Relaxed crystal structures

CuHg4Se5 (I-4m2), relaxed in r2SCAN+rVV10:
{"group": "I-4m2", "cell": {"a": 4.215, "c": 30.241}, "sites": [["Cu", "2a", 0, 0, 0], ["Hg", "4e", 0, 0, 0.1968], ["Hg", "4e", 0, 0, 0.4097], ["Se", "2c", 0, 0.5, 0.25], ["Se", "4f", 0, 0.5, 0.0382], ["Se", "4f", 0, 0.5, 0.6439]]}

Li3HgSe (P4/nmm), relaxed in r2SCAN+rVV10:
{"group": "P4/nmm", "origin": 2, "cell": {"a": 4.149, "c": 10.576}, "sites": [["Li", "2b", 0.75, 0.25, 0.5], ["Li", "4f", 0.75, 0.25, 0.2148], ["Se", "2c", 0.25, 0.25, 0.3575], ["Hg", "2c", 0.25, 0.25, 0.9599]]}

KCu2Hg4 (P4/mmm), relaxed in r2SCAN+rVV10:
{"group": "P4/mmm", "cell": {"a": 4.225, "c": 9.316}, "sites": [["K", "1a", 0, 0, 0], ["Hg", "4i", 0, 0.5, 0.3042], ["Cu", "1b", 0, 0, 0.5], ["Cu", "1d", 0.5, 0.5, 0.5]]}

K2Hg3Se (P-62m), relaxed in r2SCAN:
{"group": "P-62m", "cell": {"a": 5.909, "c": 5.876}, "sites": [["K", "2c", "1/3", "2/3", 0], ["Hg", "3g", 0.318, 0, 0.5], ["Se", "1a", 0, 0, 0]]}

Cu4Te3Se (Pmm2), relaxed in r2SCAN+rVV10:
{"group": "Pmm2", "cell": {"a": 3.78, "b": 7.553, "c": 6.066}, "sites": [["Se", "1a", 0, 0, 0.744], ["Te", "1b", 0, 0.5, 0.7737], ["Te", "2h", 0.5, 0.2443, 0.1987], ["Cu", "1c", 0.5, 0, 0.5015], ["Cu", "1d", 0.5, 0.5, 0.4815], ["Cu", "2g", 0, 0.2464, 0.4904]]}

Cu4HgTe4 (Immm), relaxed in r2SCAN+rVV10:
{"group": "Immm", "cell": {"a": 3.272, "b": 3.941, "c": 32.884}, "sites": [["Hg", "2a", 0, 0, 0], ["Te", "4i", 0, 0, 0.4156], ["Te", "4i", 0, 0, 0.1999], ["Cu", "4j", 0.5, 0, 0.1353], ["Cu", "4j", 0.5, 0, 0.3509]]}

K2Cu3Se3 (P-62m), relaxed in r2SCAN:
{"group": "P-62m", "cell": {"a": 6.975, "c": 5.123}, "sites": [["K", "2d", "1/3", "2/3", 0.5], ["Cu", "3f", 0.3281, 0, 0], ["Se", "3f", 0.6628, 0, 0]]}

CsCu2Se2 (Pmm2), relaxed in r2SCAN:
{"group": "Pmm2", "cell": {"a": 4.062, "b": 6.033, "c": 6.787}, "sites": [["Cs", "1b", 0, 0.5, 0], ["Cu", "1a", 0, 0, 0.33], ["Cu", "1c", 0.5, 0, 0.825], ["Se", "1a", 0, 0, 0.6673], ["Se", "1c", 0.5, 0, 0.1662]]}

Na3Cu4Se4 (C2/m), relaxed in r2SCAN+rVV10:
{"group": "C2/m", "cell": {"a": 16.083, "b": 3.81, "c": 7.56, "beta": 113.99}, "sites": [["Na", "2d", 0, 0.5, 0.5], ["Na", "4i", 0.2549, 0, 0.2377], ["Cu", "4i", 0.0407, 0, 0.1902], ["Cu", "4i", 0.5767, 0, 0.9744], ["Se", "4i", 0.1137, 0, 0.8222], ["Se", "4i", 0.6343, 0, 0.3247]]}

NaCu2Se2 (P42/m), relaxed in r2SCAN+rVV10:
{"group": "P4_2/m", "cell": {"a": 7.638, "c": 3.643}, "sites": [["Na", "2c", 0, 0.5, 0], ["Cu", "4j", 0.1548, 0.0806, 0], ["Se", "4j", 0.271, 0.7854, 0]]}

NaCu2Se2 (P42/m), relaxed in r2SCAN:
{"group": "P4_2/m", "cell": {"a": 7.765, "c": 3.667}, "sites": [["Na", "2c", 0, 0.5, 0], ["Cu", "4j", 0.1525, 0.0807, 0], ["Se", "4j", 0.2674, 0.7906, 0]]}

K3Cu4Se4 (C2/m), relaxed in r2SCAN:
{"group": "C2/m", "cell": {"a": 17.619, "b": 3.891, "c": 8.303, "beta": 114.53}, "sites": [["K", "2d", 0, 0.5, 0.5], ["K", "4i", 0.2608, 0, 0.2508], ["Cu", "4i", 0.0374, 0, 0.1761], ["Cu", "4i", 0.5724, 0, 0.9795], ["Se", "4i", 0.1059, 0, 0.8466], ["Se", "4i", 0.6221, 0, 0.2991]]}

Li3Cu4Se4 (C2/m), relaxed in r2SCAN+rVV10:
{"group": "C2/m", "cell": {"a": 14.893, "b": 3.774, "c": 7.081, "beta": 113.69}, "sites": [["Li", "2d", 0, 0.5, 0.5], ["Li", "4i", 0.2451, 0, 0.2127], ["Cu", "4i", 0.0424, 0, 0.2013], ["Cu", "4i", 0.5805, 0, 0.9671], ["Se", "4i", 0.1218, 0, 0.8016], ["Se", "4i", 0.6436, 0, 0.3409]]}
